Relaxed surfaces of Cu24AsSe9S2 (P1)

Miller indices refer to the conventional cell with roughly a = 7.0 Å, b = 6.9 Å, c = 14.3 Å, alpha = 84.8°, beta = 93.1°, gamma = 120.9°. A slab's termination, or an adsorbate's site, needn't be the most stable one. Unless it was free, the lattice is the bulk crystal's, which may come from another functional.

A (001) slab (1 As, 24 Cu, 2 S and 9 Se atoms), relaxed in RPBE with the first 13 atoms held:
36
Lattice="7.0066 0 0 3.4263 6.1667 0 0 0 26.6144" pbc="T T F"
Cu 3.526 4.628 10.366
Cu 0.983 1.066 10.643
Cu 7.922 5.066 11.013
Se 5.653 1.04 11.434
Se 5.584 5.239 11.605
As 2.023 3.019 11.655
Cu 4.43 3.087 12.202
Cu 2.625 2.967 14.113
Se 5.098 3.156 14.677
Se 8.519 5.096 14.893
S 1.569 1.04 15.014
Cu 6.286 1.138 15.401
Cu 6.135 5.258 15.626
Se 3.154 5.413 7.147
Se 6.605 3.274 7.539
Cu 7.813 5.295 7.479
Se 3.244 1.243 7.558
Cu 0.883 1.229 7.857
Cu 4.191 3.497 8.09
Cu 5.854 0.331 9.158
Cu 8.599 3.389 9.156
Cu 5.855 5.608 9.169
Cu 3.523 1.794 9.989
Cu 6.071 3.081 9.963
Cu 3.511 1.76 16.128
Cu 3.553 4.484 16.417
Cu 8.052 3.354 16.622
Cu 8.246 5.99 17.118
Cu 1.305 0.635 17.242
Cu 5.53 2.653 17.383
Cu 3.024 2.837 18.446
Cu 6.307 4.905 18.45
S 4.046 4.939 18.645
Cu 6.433 0.697 18.936
Se 7.572 2.839 18.957
Se 4.053 0.785 19.191

A (001) slab (1 As, 24 Cu, 2 S and 9 Se atoms), relaxed in RPBE with the first 18 atoms held:
36
Lattice="7.0066 0 0 3.4263 6.1667 0 0 0 26.6144" pbc="T T F"
Se 3.154 5.413 5.897
Cu 7.813 5.295 6.229
Se 3.244 1.243 6.308
Se 6.605 3.274 6.289
Cu 0.883 1.229 6.607
Cu 4.191 3.497 6.84
Cu 5.854 0.331 7.908
Cu 8.599 3.389 7.906
Cu 5.855 5.608 7.919
Cu 3.523 1.794 8.739
Cu 6.071 3.081 8.713
Cu 3.526 4.628 9.116
Cu 0.983 1.066 9.393
Cu 7.922 5.066 9.763
Se 5.653 1.04 10.184
As 2.023 3.019 10.405
Se 5.584 5.239 10.355
Cu 4.43 3.087 10.952
Cu 2.657 2.762 12.703
Se 4.692 3.677 13.871
S 1.215 1.693 14.188
Se 8.251 5.786 14.333
Cu 6.017 1.856 14.801
Cu 5.343 5.81 14.897
Cu 2.53 3.474 15.108
Cu 3.822 1.031 16.03
Cu 7.304 4.496 16.077
Cu 9.852 5.796 16.16
Cu 4.777 3.575 16.423
Cu 1.136 1.841 16.532
Cu 5.427 5.784 17.662
Cu 5.729 1.524 17.821
Cu 2.261 3.836 17.813
Se 3.241 1.687 18.24
Se 6.702 3.688 18.198
S 3.265 5.793 18.378

A (001) slab with H added as an adsorbate (1 As, 24 Cu, 1 H, 2 S and 9 Se atoms), relaxed in RPBE with the first 18 atoms held:
37
Lattice="7.0066 0 0 3.4263 6.1667 0 0 0 26.6144" pbc="T T F"
Se 4.053 0.785 6.174
Cu 6.433 0.697 6.429
Se 7.572 2.839 6.407
S 4.046 4.939 6.719
Cu 3.024 2.837 6.919
Cu 6.307 4.905 6.914
Cu 5.53 2.653 7.981
Cu 1.305 0.635 8.122
Cu 8.246 5.99 8.246
Cu 8.052 3.354 8.743
Cu 3.553 4.484 8.947
Cu 3.511 1.76 9.237
Cu 6.135 5.258 9.739
Cu 6.286 1.138 9.963
S 1.569 1.04 10.351
Se 8.519 5.096 10.471
Se 5.098 3.156 10.688
Cu 2.625 2.967 11.251
Cu 4.452 3.155 13.106
Se 5.539 5.385 13.648
As 2.085 3.106 13.799
Se 5.652 1.14 14.131
Cu 7.83 5.071 14.403
Cu 1.021 1.141 14.826
Cu 3.82 4.31 15.205
Cu 3.557 1.665 15.469
Cu 6.204 2.599 16.099
Cu 5.899 5.558 16.114
Cu 8.717 3.364 16.323
H 5.063 3.991 16.324
Cu 9.259 6.09 16.263
Cu 0.725 1.03 17.625
Cu 4.178 3.168 17.602
Se 3.09 0.952 17.914
Cu 7.595 4.961 18.047
Se 2.952 5.122 18.346
Se 6.536 2.913 18.516

A (001) slab with H added as an adsorbate (1 As, 24 Cu, 1 H, 2 S and 9 Se atoms), relaxed in RPBE with the first 18 atoms held:
37
Lattice="7.0066 0 0 3.4263 6.1667 0 0 0 26.6144" pbc="T T F"
Se 3.154 5.413 5.897
Cu 7.813 5.295 6.229
Se 3.244 1.243 6.308
Se 6.605 3.274 6.289
Cu 0.883 1.229 6.607
Cu 4.191 3.497 6.84
Cu 5.854 0.331 7.908
Cu 8.599 3.389 7.906
Cu 5.855 5.608 7.919
Cu 3.523 1.794 8.739
Cu 6.071 3.081 8.713
Cu 3.526 4.628 9.116
Cu 0.983 1.066 9.393
Cu 7.922 5.066 9.763
Se 5.653 1.04 10.184
As 2.023 3.019 10.405
Se 5.584 5.239 10.355
Cu 4.43 3.087 10.952
Cu 2.659 2.678 12.689
Se 4.704 3.532 13.791
S 1.178 1.603 14.09
Se 8.287 5.693 14.452
Cu 6.012 1.778 14.912
Cu 5.192 5.678 14.901
Cu 2.468 3.484 15.059
Cu 3.766 0.911 16.082
Cu 7.154 4.386 16.093
Cu 1.263 1.613 16.355
Cu 4.651 3.512 16.381
Cu 9.884 5.703 16.379
Cu 9.015 3.625 17.642
Cu 5.231 5.654 17.665
Cu 5.56 1.545 17.805
Se 3.054 1.58 18.282
Se 6.546 3.688 18.281
S 10.18 6.019 18.762
H 9.445 4.905 19.156

A (001) slab (1 As, 24 Cu, 2 S and 9 Se atoms), relaxed in RPBE with the first 18 atoms held:
36
Lattice="7.0066 0 0 3.4263 6.1667 0 0 0 26.6144" pbc="T T F"
Se 4.053 0.785 6.174
Cu 6.433 0.697 6.429
Se 7.572 2.839 6.407
S 4.046 4.939 6.719
Cu 3.024 2.837 6.919
Cu 6.307 4.905 6.914
Cu 5.53 2.653 7.981
Cu 1.305 0.635 8.122
Cu 8.246 5.99 8.246
Cu 8.052 3.354 8.743
Cu 3.553 4.484 8.947
Cu 3.511 1.76 9.237
Cu 6.135 5.258 9.739
Cu 6.286 1.138 9.963
S 1.569 1.04 10.351
Se 8.519 5.096 10.471
Se 5.098 3.156 10.688
Cu 2.625 2.967 11.251
Cu 4.408 3.062 13.238
As 2.055 3.055 13.748
Se 5.68 0.95 13.772
Se 5.633 5.182 13.771
Cu 1.032 0.992 14.606
Cu 8.003 5.104 14.608
Cu 6.28 3.068 14.984
Cu 3.56 1.682 15.358
Cu 3.536 4.451 15.357
Cu 8.494 3.046 16.15
Cu 5.99 0.691 16.223
Cu 5.935 5.446 16.211
Cu 4.931 3.067 17.224
Cu 1.228 1.017 17.619
Cu 8.177 5.079 17.608
Se 3.66 1.004 17.776
Se 3.599 5.076 17.782
Se 7.111 3.032 18.192

A (001) slab with CO added as an adsorbate (1 As, 1 C, 24 Cu, 1 O, 2 S and 9 Se atoms), relaxed in RPBE with the first 18 atoms held:
38
Lattice="7.0066 0 0 3.4263 6.1667 0 0 0 26.6144" pbc="T T F"
Se 3.154 5.413 5.897
Cu 7.813 5.295 6.229
Se 3.244 1.243 6.308
Se 6.605 3.274 6.289
Cu 0.883 1.229 6.607
Cu 4.191 3.497 6.84
Cu 5.854 0.331 7.908
Cu 8.599 3.389 7.906
Cu 5.855 5.608 7.919
Cu 3.523 1.794 8.739
Cu 6.071 3.081 8.713
Cu 3.526 4.628 9.116
Cu 0.983 1.066 9.393
Cu 7.922 5.066 9.763
Se 5.653 1.04 10.184
As 2.023 3.019 10.405
Se 5.584 5.239 10.355
Cu 4.43 3.087 10.952
Cu 2.662 2.733 12.698
Se 4.705 3.636 13.858
S 1.228 1.653 14.182
Se 8.264 5.746 14.325
Cu 6.028 1.811 14.786
Cu 5.359 5.769 14.887
Cu 2.547 3.426 15.109
Cu 3.831 0.996 16.022
Cu 7.322 4.461 16.073
Cu 9.864 5.752 16.151
Cu 4.8 3.535 16.409
Cu 1.138 1.802 16.527
Cu 5.441 5.743 17.652
Cu 5.735 1.477 17.815
Cu 2.28 3.788 17.806
Se 3.255 1.639 18.239
Se 6.716 3.64 18.187
S 3.28 5.748 18.368
C 8.282 4.949 22.321
O 8.065 6.011 22.674

A (001) slab with CO added as an adsorbate (1 As, 1 C, 24 Cu, 1 O, 2 S and 9 Se atoms), relaxed in RPBE with the first 18 atoms held:
38
Lattice="7.0066 0 0 3.4263 6.1667 0 0 0 26.6144" pbc="T T F"
Se 4.053 0.785 6.174
Cu 6.433 0.697 6.429
Se 7.572 2.839 6.407
S 4.046 4.939 6.719
Cu 3.024 2.837 6.919
Cu 6.307 4.905 6.914
Cu 5.53 2.653 7.981
Cu 1.305 0.635 8.122
Cu 8.246 5.99 8.246
Cu 8.052 3.354 8.743
Cu 3.553 4.484 8.947
Cu 3.511 1.76 9.237
Cu 6.135 5.258 9.739
Cu 6.286 1.138 9.963
S 1.569 1.04 10.351
Se 8.519 5.096 10.471
Se 5.098 3.156 10.688
Cu 2.625 2.967 11.251
Cu 4.185 3.012 13.518
As 1.797 3.055 13.644
Se 5.408 0.981 13.926
Se 5.353 5.105 13.895
Cu 0.748 1 14.346
Cu 7.715 5.021 14.39
Cu 3.229 4.725 15.269
Cu 2.815 1.917 15.538
Cu 6.133 2.874 15.478
Cu 4.991 0.528 16.346
Cu 5.863 5.442 16.297
Cu 8.321 3.824 16.603
Cu 7.64 1.238 17.001
Cu 4.179 3.281 17.238
Se 3.012 5.336 17.824
Se 2.986 1.164 17.875
Se 6.443 3.148 18.024
Cu 7.621 5.273 18.682
C 7.674 5.374 20.533
O 7.694 5.429 21.681
